Relaxed structures from a DFT study of SiH3(NMe2) adsorbed on Ge(100)-(2×1), with one Cl on each dimer atom

They can include metastable forms and reference structures, such as a clean host or a free molecule. Learned potentials proposed many of the starting structures, and made any amorphous part.

A slab (C2Cl8Ge56H25NSi), relaxed in r2SCAN+rVV10 with the first 32 atoms held:
93
Lattice="11.3135 0 0 0 11.3135 0 0 0 32" pbc="T T F"
H 3.676 0.848 5.005
H 9.331 0.846 5
H 4.809 1.98 5.005
H 10.467 1.982 5
H 0.846 3.675 5
H 6.505 3.676 5.005
H 1.982 4.811 5
H 7.637 4.809 5.005
H 3.675 6.503 5
H 9.333 6.505 5.005
H 4.811 7.639 5
H 10.465 7.637 5.005
H 0.848 9.333 5.005
H 6.503 9.331 5
H 1.98 10.465 5.005
H 7.639 10.467 5
Ge 2.828 0 5.937
Ge 8.485 0 5.937
Ge 0 2.828 5.937
Ge 5.657 2.828 5.937
Ge 2.828 5.657 5.937
Ge 8.485 5.657 5.937
Ge 0 8.485 5.937
Ge 5.657 8.485 5.937
Ge 1.414 1.414 7.351
Ge 7.071 1.414 7.351
Ge 4.243 4.243 7.351
Ge 9.899 4.243 7.351
Ge 1.414 7.071 7.351
Ge 7.071 7.071 7.351
Ge 4.243 9.899 7.351
Ge 9.899 9.899 7.351
Ge 11.294 0.019 8.758
Ge 2.809 2.848 8.757
Ge 8.505 2.809 8.757
Ge 0.019 5.638 8.757
Ge 5.639 5.675 8.758
Ge 2.848 8.466 8.758
Ge 8.467 8.504 8.758
Ge 5.677 11.293 8.756
Ge 4.244 1.413 10.09
Ge 7.073 4.242 10.094
Ge 9.9 7.07 10.094
Ge 1.413 9.899 10.094
Ge 9.9 1.414 10.243
Ge 1.413 4.242 10.241
Ge 4.243 7.071 10.241
Ge 7.073 9.901 10.242
Ge 2.829 0.002 11.465
Ge 5.658 2.824 11.465
Ge 8.488 5.655 11.468
Ge -0.001 8.485 11.469
Ge 8.486 0 11.699
Ge 0 2.829 11.698
Ge 2.828 5.655 11.693
Ge 5.66 8.486 11.693
Ge 1.479 1.353 13.009
Ge 7.011 1.479 13.012
Ge 4.31 4.181 13
Ge 9.836 4.304 13.015
Ge 7.135 7.007 13.004
Ge 1.353 7.132 13.008
Ge 9.963 9.836 13.014
Ge 4.183 9.964 13.003
Ge 5.136 0.522 14.26
Ge 3.356 2.309 14.255
Ge 7.952 3.362 14.263
Ge 6.169 5.146 14.263
Ge 10.794 6.181 14.264
Ge 9.004 7.961 14.264
Ge 2.311 9.008 14.255
Ge 0.526 10.791 14.262
Cl 2.842 2.826 16.285
Cl 8.465 2.846 16.291
Cl 0.017 5.667 16.286
Cl 5.614 5.66 16.28
Cl 2.857 8.493 16.273
Cl 8.47 8.461 16.288
Cl 0.009 11.307 16.287
Cl 5.646 11.312 16.285
H 2.959 5.226 18.153
H 4.92 3.812 18.614
H 2.949 6.893 18.738
H 5.083 8.382 18.672
C 3.289 5.882 18.968
N 4.733 5.846 19.088
H 7.05 7.001 19.148
C 5.25 4.522 19.381
H 6.341 4.531 19.379
Si 5.628 7.262 19.479
H 2.789 5.553 19.89
H 4.907 4.149 20.356
H 5.562 7.668 20.916

A slab (C2Cl8Ge56H25NSi), relaxed in r2SCAN+rVV10 with the first 32 atoms held:
93
Lattice="11.3135 0 0 0 11.3135 0 0 0 32" pbc="T T F"
H 3.676 0.848 5.005
H 9.331 0.846 5
H 4.809 1.98 5.005
H 10.467 1.982 5
H 0.846 3.675 5
H 6.505 3.676 5.005
H 1.982 4.811 5
H 7.637 4.809 5.005
H 3.675 6.503 5
H 9.333 6.505 5.005
H 4.811 7.639 5
H 10.465 7.637 5.005
H 0.848 9.333 5.005
H 6.503 9.331 5
H 1.98 10.465 5.005
H 7.639 10.467 5
Ge 2.828 0 5.937
Ge 8.485 0 5.937
Ge 0 2.828 5.937
Ge 5.657 2.828 5.937
Ge 2.828 5.657 5.937
Ge 8.485 5.657 5.937
Ge 0 8.485 5.937
Ge 5.657 8.485 5.937
Ge 1.414 1.414 7.351
Ge 7.071 1.414 7.351
Ge 4.243 4.243 7.351
Ge 9.899 4.243 7.351
Ge 1.414 7.071 7.351
Ge 7.071 7.071 7.351
Ge 4.243 9.899 7.351
Ge 9.899 9.899 7.351
Ge 11.293 0.022 8.756
Ge 2.806 2.848 8.756
Ge 8.504 2.813 8.758
Ge 0.016 5.638 8.76
Ge 5.639 5.677 8.757
Ge 2.852 8.465 8.756
Ge 8.466 8.503 8.758
Ge 5.677 11.289 8.757
Ge 4.239 1.409 10.083
Ge 7.072 4.248 10.097
Ge 9.896 7.07 10.099
Ge 1.419 9.903 10.084
Ge 9.898 1.417 10.242
Ge 1.412 4.243 10.244
Ge 4.247 7.07 10.245
Ge 7.071 9.894 10.247
Ge 5.652 2.822 11.449
Ge 2.828 0 11.465
Ge 8.478 5.663 11.485
Ge 0.008 8.491 11.453
Ge 8.485 0.002 11.693
Ge 11.308 2.832 11.701
Ge 2.831 5.655 11.694
Ge 5.662 8.478 11.71
Ge 1.476 1.353 13.006
Ge 7.002 1.483 12.992
Ge 4.314 4.172 12.993
Ge 9.829 4.31 13.022
Ge 7.136 7.004 13.05
Ge 1.35 7.137 12.995
Ge 9.969 9.836 12.992
Ge 4.18 9.961 13.008
Ge 5.134 0.525 14.253
Ge 3.352 2.306 14.253
Ge 7.969 3.326 14.282
Ge 6.161 5.123 14.291
Ge 10.803 6.181 14.264
Ge 9.024 7.981 14.275
Ge 2.303 9.008 14.254
Ge 0.525 10.79 14.255
Cl 8.618 2.529 16.177
Cl 0.18 5.616 16.224
Cl 5.353 5.706 16.203
Cl 8.539 8.713 16.242
Cl 5.636 0.015 16.282
Cl 2.835 2.799 16.284
Cl 2.795 8.52 16.292
Cl 0.062 11.291 16.296
H 8.373 5.623 16.591
Si 8.134 5.594 18.082
H 7.345 4.371 18.362
H 7.393 6.829 18.424
H 11.182 4.244 18.701
H 11.204 6.84 18.803
H 9.643 3.452 19.076
N 9.54 5.545 19.054
H 9.678 7.629 19.233
C 10.266 4.318 19.304
C 10.286 6.739 19.398
H 10.559 4.258 20.359
H 10.575 6.713 20.455

A slab (C2Cl8Ge56H25NSi), relaxed in r2SCAN+rVV10 with the first 32 atoms held:
93
Lattice="11.3135 0 0 0 11.3135 0 0 0 32" pbc="T T F"
H 3.676 0.848 5.005
H 9.331 0.846 5
H 4.809 1.98 5.005
H 10.467 1.982 5
H 0.846 3.675 5
H 6.505 3.676 5.005
H 1.982 4.811 5
H 7.637 4.809 5.005
H 3.675 6.503 5
H 9.333 6.505 5.005
H 4.811 7.639 5
H 10.465 7.637 5.005
H 0.848 9.333 5.005
H 6.503 9.331 5
H 1.98 10.465 5.005
H 7.639 10.467 5
Ge 2.828 0 5.937
Ge 8.485 0 5.937
Ge 0 2.828 5.937
Ge 5.657 2.828 5.937
Ge 2.828 5.657 5.937
Ge 8.485 5.657 5.937
Ge 0 8.485 5.937
Ge 5.657 8.485 5.937
Ge 1.414 1.414 7.351
Ge 7.071 1.414 7.351
Ge 4.243 4.243 7.351
Ge 9.899 4.243 7.351
Ge 1.414 7.071 7.351
Ge 7.071 7.071 7.351
Ge 4.243 9.899 7.351
Ge 9.899 9.899 7.351
Ge 11.292 0.019 8.756
Ge 2.811 2.847 8.758
Ge 8.502 2.809 8.758
Ge 0.025 5.636 8.757
Ge 5.637 5.675 8.757
Ge 2.849 8.461 8.757
Ge 8.466 8.508 8.756
Ge 5.676 11.296 8.76
Ge 4.243 1.417 10.098
Ge 7.066 4.242 10.095
Ge 9.905 7.075 10.083
Ge 1.412 9.895 10.085
Ge 9.898 1.415 10.242
Ge 1.421 4.241 10.247
Ge 4.244 7.066 10.246
Ge 7.071 9.901 10.245
Ge 8.491 5.663 11.448
Ge 5.652 2.834 11.483
Ge 0.001 8.484 11.465
Ge 2.823 11.307 11.456
Ge 8.483 0.004 11.701
Ge 0.001 2.827 11.693
Ge 2.838 5.65 11.711
Ge 5.66 8.481 11.695
Ge 1.479 1.345 12.998
Ge 7.005 1.484 13.019
Ge 4.313 4.175 13.049
Ge 9.831 4.312 12.988
Ge 7.143 6.997 12.995
Ge 1.354 7.132 13.008
Ge 9.962 9.837 13.007
Ge 4.178 9.962 12.995
Ge 5.138 0.507 14.264
Ge 3.338 2.288 14.279
Ge 7.991 3.341 14.278
Ge 6.192 5.149 14.293
Ge 10.79 6.178 14.252
Ge 9.01 7.96 14.253
Ge 2.308 9.008 14.254
Ge 0.526 10.785 14.256
Cl 8.813 2.675 16.157
Cl 5.596 5.955 16.203
Cl 5.706 11.133 16.224
Cl 2.632 2.776 16.254
Cl 11.3 5.671 16.28
Cl 2.795 8.516 16.292
Cl 8.517 8.474 16.285
Cl 0.029 11.244 16.299
H 5.744 2.932 16.598
Si 5.814 3.171 18.088
H 7.004 4.021 18.325
H 4.555 3.849 18.472
H 7.337 0.207 18.61
H 4.755 0.035 18.883
H 8.063 1.772 19.013
N 5.968 1.769 19.055
C 7.237 1.099 19.245
H 3.901 1.528 19.303
C 4.826 0.971 19.453
H 7.343 0.777 20.288
H 4.898 0.709 20.516

A slab (C2Cl8Ge56H25NSi), relaxed in r2SCAN+rVV10 with the first 32 atoms held:
93
Lattice="11.3135 0 0 0 11.3135 0 0 0 32" pbc="T T F"
H 3.676 0.848 5.005
H 9.331 0.846 5
H 4.809 1.98 5.005
H 10.467 1.982 5
H 0.846 3.675 5
H 6.505 3.676 5.005
H 1.982 4.811 5
H 7.637 4.809 5.005
H 3.675 6.503 5
H 9.333 6.505 5.005
H 4.811 7.639 5
H 10.465 7.637 5.005
H 0.848 9.333 5.005
H 6.503 9.331 5
H 1.98 10.465 5.005
H 7.639 10.467 5
Ge 2.828 0 5.937
Ge 8.485 0 5.937
Ge 0 2.828 5.937
Ge 5.657 2.828 5.937
Ge 2.828 5.657 5.937
Ge 8.485 5.657 5.937
Ge 0 8.485 5.937
Ge 5.657 8.485 5.937
Ge 1.414 1.414 7.351
Ge 7.071 1.414 7.351
Ge 4.243 4.243 7.351
Ge 9.899 4.243 7.351
Ge 1.414 7.071 7.351
Ge 7.071 7.071 7.351
Ge 4.243 9.899 7.351
Ge 9.899 9.899 7.351
Ge 11.294 0.019 8.758
Ge 2.809 2.848 8.757
Ge 8.504 2.809 8.758
Ge 0.02 5.637 8.756
Ge 5.638 5.676 8.758
Ge 2.847 8.467 8.758
Ge 8.466 8.504 8.757
Ge 5.676 11.294 8.757
Ge 4.243 1.414 10.093
Ge 7.071 4.242 10.094
Ge 9.901 7.071 10.091
Ge 1.414 9.9 10.096
Ge 9.899 1.415 10.244
Ge 1.413 4.242 10.241
Ge 4.241 7.071 10.242
Ge 7.071 9.9 10.241
Ge 2.828 0.003 11.469
Ge 5.656 2.828 11.467
Ge 8.488 5.657 11.465
Ge 11.312 8.485 11.469
Ge 8.484 0 11.697
Ge 0 2.829 11.698
Ge 2.825 5.656 11.695
Ge 5.657 8.487 11.693
Ge 1.476 1.352 13.014
Ge 7.008 1.477 13.01
Ge 4.304 4.181 13.005
Ge 9.835 4.305 13.011
Ge 7.13 7.005 12.999
Ge 1.349 7.133 13.01
Ge 9.96 9.835 13.011
Ge 4.18 9.963 13.007
Ge 5.134 0.521 14.263
Ge 3.353 2.309 14.263
Ge 7.951 3.361 14.255
Ge 6.17 5.143 14.261
Ge 10.785 6.182 14.264
Ge 8.998 7.962 14.259
Ge 2.308 9.006 14.26
Ge 0.522 10.788 14.263
Cl 2.854 2.842 16.29
Cl 8.46 2.849 16.287
Cl 5.711 5.665 16.298
Cl 11.295 5.668 16.292
Cl 2.838 8.477 16.277
Cl 8.465 8.484 16.28
Cl 0.004 11.31 16.286
Cl 5.648 11.308 16.286
H 5.749 8.48 18.529
H 7.633 5.092 18.591
H 5.507 3.943 18.883
H 7.741 6.823 18.926
H 3.645 7.325 19.027
N 5.844 5.981 19.23
C 7.291 5.887 19.264
Si 5.065 7.503 19.414
H 4.098 4.845 19.455
C 5.178 4.738 19.563
H 7.671 5.665 20.271
H 5.392 4.411 20.59
H 5.093 8.058 20.801

A slab (C2Cl8Ge56H25NSi), relaxed in r2SCAN+rVV10 with the first 32 atoms held:
93
Lattice="11.3135 0 0 0 11.3135 0 0 0 32" pbc="T T F"
H 3.676 0.848 5.005
H 9.331 0.846 5
H 4.809 1.98 5.005
H 10.467 1.982 5
H 0.846 3.675 5
H 6.505 3.676 5.005
H 1.982 4.811 5
H 7.637 4.809 5.005
H 3.675 6.503 5
H 9.333 6.505 5.005
H 4.811 7.639 5
H 10.465 7.637 5.005
H 0.848 9.333 5.005
H 6.503 9.331 5
H 1.98 10.465 5.005
H 7.639 10.467 5
Ge 2.828 0 5.937
Ge 8.485 0 5.937
Ge 0 2.828 5.937
Ge 5.657 2.828 5.937
Ge 2.828 5.657 5.937
Ge 8.485 5.657 5.937
Ge 0 8.485 5.937
Ge 5.657 8.485 5.937
Ge 1.414 1.414 7.351
Ge 7.071 1.414 7.351
Ge 4.243 4.243 7.351
Ge 9.899 4.243 7.351
Ge 1.414 7.071 7.351
Ge 7.071 7.071 7.351
Ge 4.243 9.899 7.351
Ge 9.899 9.899 7.351
Ge 11.294 0.018 8.756
Ge 2.809 2.848 8.757
Ge 8.501 2.809 8.757
Ge 0.025 5.636 8.757
Ge 5.637 5.675 8.757
Ge 2.848 8.463 8.757
Ge 8.466 8.506 8.757
Ge 5.676 11.296 8.759
Ge 4.242 1.418 10.096
Ge 7.065 4.239 10.095
Ge 9.905 7.071 10.087
Ge 1.412 9.896 10.09
Ge 9.898 1.414 10.238
Ge 1.421 4.245 10.248
Ge 4.242 7.068 10.243
Ge 7.069 9.899 10.244
Ge 8.492 5.654 11.449
Ge 5.644 2.836 11.48
Ge 11.312 8.485 11.469
Ge 2.829 11.308 11.459
Ge 8.482 0.005 11.696
Ge 11.31 2.829 11.689
Ge 2.839 5.653 11.712
Ge 5.66 8.477 11.694
Ge 1.477 1.351 12.992
Ge 7.008 1.487 13.009
Ge 9.831 4.304 12.999
Ge 7.134 6.982 12.988
Ge 1.354 7.136 13.011
Ge 9.954 9.837 13.009
Ge 4.182 9.959 13.002
Ge 4.327 4.197 13.05
Ge 10.787 6.179 14.246
Ge 8.994 7.953 14.247
Ge 5.138 0.519 14.254
Ge 3.347 2.294 14.253
Ge 7.944 3.378 14.254
Ge 6.19 5.161 14.303
Ge 2.3 9.022 14.256
Ge 0.514 10.799 14.252
H 5.898 5.574 15.743
Cl 5.654 0.004 16.28
Cl 2.758 2.696 16.291
Cl 8.487 2.842 16.274
Cl 0.007 5.646 16.268
Cl 8.427 8.408 16.274
Cl 2.837 8.563 16.291
Cl 11.289 11.298 16.276
H 3.585 5.664 16.738
H 5.204 4.131 17.821
Si 4.274 5.268 17.983
Cl 5.472 6.913 18.439
H 1.797 6.363 18.511
N 3.125 4.871 19.158
C 1.957 5.709 19.37
H 1.062 5.091 19.497
H 4.28 3.359 20.039
C 3.412 3.978 20.266
H 2.067 6.339 20.261
H 2.559 3.314 20.444
H 3.612 4.529 21.194

A slab (C2Cl8Ge56H25NSi), relaxed in r2SCAN+rVV10 with the first 32 atoms held:
93
Lattice="11.3135 0 0 0 11.3135 0 0 0 32" pbc="T T F"
H 3.676 0.848 5.005
H 9.331 0.846 5
H 4.809 1.98 5.005
H 10.467 1.982 5
H 0.846 3.675 5
H 6.505 3.676 5.005
H 1.982 4.811 5
H 7.637 4.809 5.005
H 3.675 6.503 5
H 9.333 6.505 5.005
H 4.811 7.639 5
H 10.465 7.637 5.005
H 0.848 9.333 5.005
H 6.503 9.331 5
H 1.98 10.465 5.005
H 7.639 10.467 5
Ge 2.828 0 5.937
Ge 8.485 0 5.937
Ge 0 2.828 5.937
Ge 5.657 2.828 5.937
Ge 2.828 5.657 5.937
Ge 8.485 5.657 5.937
Ge 0 8.485 5.937
Ge 5.657 8.485 5.937
Ge 1.414 1.414 7.351
Ge 7.071 1.414 7.351
Ge 4.243 4.243 7.351
Ge 9.899 4.243 7.351
Ge 1.414 7.071 7.351
Ge 7.071 7.071 7.351
Ge 4.243 9.899 7.351
Ge 9.899 9.899 7.351
Ge 11.294 0.02 8.758
Ge 2.807 2.848 8.756
Ge 8.505 2.812 8.755
Ge 0.019 5.637 8.761
Ge 5.637 5.677 8.757
Ge 2.85 8.466 8.756
Ge 8.466 8.506 8.757
Ge 5.678 11.288 8.759
Ge 4.241 1.411 10.085
Ge 7.074 4.246 10.091
Ge 9.898 7.074 10.095
Ge 1.419 9.901 10.09
Ge 9.899 1.418 10.24
Ge 1.413 4.24 10.248
Ge 4.242 7.072 10.242
Ge 7.074 9.895 10.25
Ge 5.658 2.822 11.448
Ge 2.826 0.005 11.466
Ge 8.478 5.668 11.47
Ge 0.008 8.485 11.462
Ge 8.487 0.008 11.697
Ge 11.304 2.829 11.704
Ge 2.837 5.649 11.695
Ge 5.662 8.473 11.705
Ge 1.474 1.351 13.017
Ge 7.004 1.489 13.002
Ge 4.338 4.181 12.989
Ge 9.817 4.311 13.008
Ge 7.113 6.977 13.037
Ge 1.352 7.123 13.005
Ge 9.971 9.84 12.998
Ge 4.185 9.965 12.998
Ge 3.357 2.322 14.243
Ge 9.003 7.975 14.242
Ge 2.319 8.996 14.245
Ge 5.132 0.529 14.254
Ge 7.941 3.366 14.269
Ge 6.143 5.136 14.325
Ge 10.779 6.184 14.259
Ge 0.534 10.779 14.27
H 5.667 5.504 15.726
Cl 8.637 2.675 16.194
Cl 5.646 0.01 16.282
Cl 2.865 2.89 16.263
Cl 11.278 5.683 16.296
Cl 2.894 8.434 16.252
Cl 8.55 8.592 16.258
Cl 0.065 11.28 16.31
H 7.805 5.685 16.884
H 5.904 7.526 17.286
Cl 5.932 4.048 18.245
Si 7.458 5.468 18.305
C 5.942 7.737 18.357
H 6.161 8.804 18.474
H 4.947 7.542 18.778
N 6.969 6.935 19
H 8.565 4.902 19.098
C 7.099 7.203 20.421
H 7.371 8.251 20.581
H 7.883 6.581 20.855
H 6.164 7.009 20.963

A slab (C2Cl8Ge56H25NSi), relaxed in r2SCAN+rVV10 with the first 32 atoms held:
93
Lattice="11.3135 0 0 0 11.3135 0 0 0 32" pbc="T T F"
H 3.676 0.848 5.005
H 9.331 0.846 5
H 4.809 1.98 5.005
H 10.467 1.982 5
H 0.846 3.675 5
H 6.505 3.676 5.005
H 1.982 4.811 5
H 7.637 4.809 5.005
H 3.675 6.503 5
H 9.333 6.505 5.005
H 4.811 7.639 5
H 10.465 7.637 5.005
H 0.848 9.333 5.005
H 6.503 9.331 5
H 1.98 10.465 5.005
H 7.639 10.467 5
Ge 2.828 0 5.937
Ge 8.485 0 5.937
Ge 0 2.828 5.937
Ge 5.657 2.828 5.937
Ge 2.828 5.657 5.937
Ge 8.485 5.657 5.937
Ge 0 8.485 5.937
Ge 5.657 8.485 5.937
Ge 1.414 1.414 7.351
Ge 7.071 1.414 7.351
Ge 4.243 4.243 7.351
Ge 9.899 4.243 7.351
Ge 1.414 7.071 7.351
Ge 7.071 7.071 7.351
Ge 4.243 9.899 7.351
Ge 9.899 9.899 7.351
Ge 11.294 0.02 8.757
Ge 2.805 2.848 8.755
Ge 8.505 2.814 8.756
Ge 0.017 5.638 8.761
Ge 5.638 5.677 8.758
Ge 2.851 8.466 8.756
Ge 8.466 8.505 8.757
Ge 5.678 11.287 8.758
Ge 4.24 1.41 10.081
Ge 7.076 4.251 10.094
Ge 9.896 7.075 10.098
Ge 1.42 9.902 10.09
Ge 9.899 1.418 10.24
Ge 1.411 4.241 10.246
Ge 4.243 7.072 10.245
Ge 7.072 9.891 10.251
Ge 5.657 2.821 11.441
Ge 2.827 0.007 11.466
Ge 8.475 5.676 11.48
Ge 0.01 8.486 11.461
Ge 8.488 0.004 11.692
Ge 11.304 2.832 11.705
Ge 2.834 5.65 11.695
Ge 5.663 8.471 11.711
Ge 1.472 1.352 13.017
Ge 7.004 1.486 12.99
Ge 4.338 4.181 12.982
Ge 9.819 4.315 13.011
Ge 1.35 7.125 13.007
Ge 9.971 9.838 12.994
Ge 4.181 9.963 13
Ge 7.112 6.981 13.058
Ge 5.134 0.526 14.247
Ge 3.363 2.321 14.234
Ge 7.938 3.361 14.255
Ge 6.14 5.127 14.328
Ge 10.78 6.186 14.268
Ge 9.008 7.982 14.256
Ge 2.315 8.997 14.251
Ge 0.532 10.781 14.268
H 5.652 5.494 15.726
Cl 8.62 2.645 16.181
Cl 5.645 0.016 16.279
Cl 2.907 2.896 16.268
Cl 11.305 5.673 16.298
Cl 2.877 8.443 16.256
Cl 8.597 8.682 16.254
Cl 0.079 11.305 16.306
H 7.944 5.681 16.617
H 6.222 2.686 17.892
H 5.305 4.206 17.892
Si 7.607 5.784 18.067
Cl 5.965 7.046 18.076
C 5.988 3.586 18.474
N 7.185 4.329 18.823
H 8.734 6.389 18.803
H 8.459 2.675 19.169
H 5.457 3.273 19.381
C 8.105 3.589 19.664
H 8.975 4.199 19.911
H 7.614 3.296 20.599
